Relaxed crystal structures

Pb4Bi2S7 (R-3m), relaxed in r2SCAN+rVV10:
{"group": "R-3m", "cell": {"a": 4.122, "c": 69.264}, "sites": [["Pb", "6c", 0, 0, 0.076], ["Pb", "6c", 0, 0, 0.308], ["Bi", "6c", 0, 0, 0.4609], ["S", "3a", 0, 0, 0], ["S", "6c", 0, 0, 0.1472], ["S", "6c", 0, 0, 0.2322], ["S", "6c", 0, 0, 0.3839]]}

Li2Pb2S3 (C2/m), relaxed in r2SCAN+rVV10:
{"group": "C2/m", "cell": {"a": 12.88, "b": 4.149, "c": 6.6, "beta": 117.63}, "sites": [["Li", "4i", 0.1966, 0, 0.0648], ["Pb", "4i", 0.4111, 0, 0.6517], ["S", "2a", 0, 0, 0], ["S", "4i", 0.2186, 0, 0.7153]]}

Li2Pb2S3 (P-3m1), relaxed in r2SCAN+rVV10:
{"group": "P-3m1", "cell": {"a": 4.061, "c": 10.762}, "sites": [["S", "1a", 0, 0, 0], ["Pb", "2d", "1/3", "2/3", 0.1653], ["S", "2d", "1/3", "2/3", 0.6568], ["Li", "2d", "1/3", "2/3", 0.4307]]}

Li2Pb2S3 (R-3m), relaxed in r2SCAN+rVV10:
{"group": "R-3m", "cell": {"a": 4.137, "c": 30.914}, "sites": [["S", "3a", 0, 0, 0], ["Pb", "6c", 0, 0, 0.3898], ["S", "6c", 0, 0, 0.2185], ["Li", "6c", 0, 0, 0.1392]]}

Pb4Bi2S7 (Cmcm), relaxed in r2SCAN+rVV10:
{"group": "Cmcm", "cell": {"a": 4.086, "b": 13.572, "c": 24.397}, "sites": [["Pb", "4a", 0, 0, 0], ["Pb", "8f", 0, 0.7259, 0.0775], ["Pb", "4c", 0, 0.1972, 0.25], ["Bi", "8f", 0, 0.4521, 0.152], ["S", "8f", 0, 0.3647, 0.0426], ["S", "8f", 0, 0.0813, 0.1156], ["S", "8f", 0, 0.8158, 0.1786], ["S", "4c", 0, 0.5494, 0.25]]}
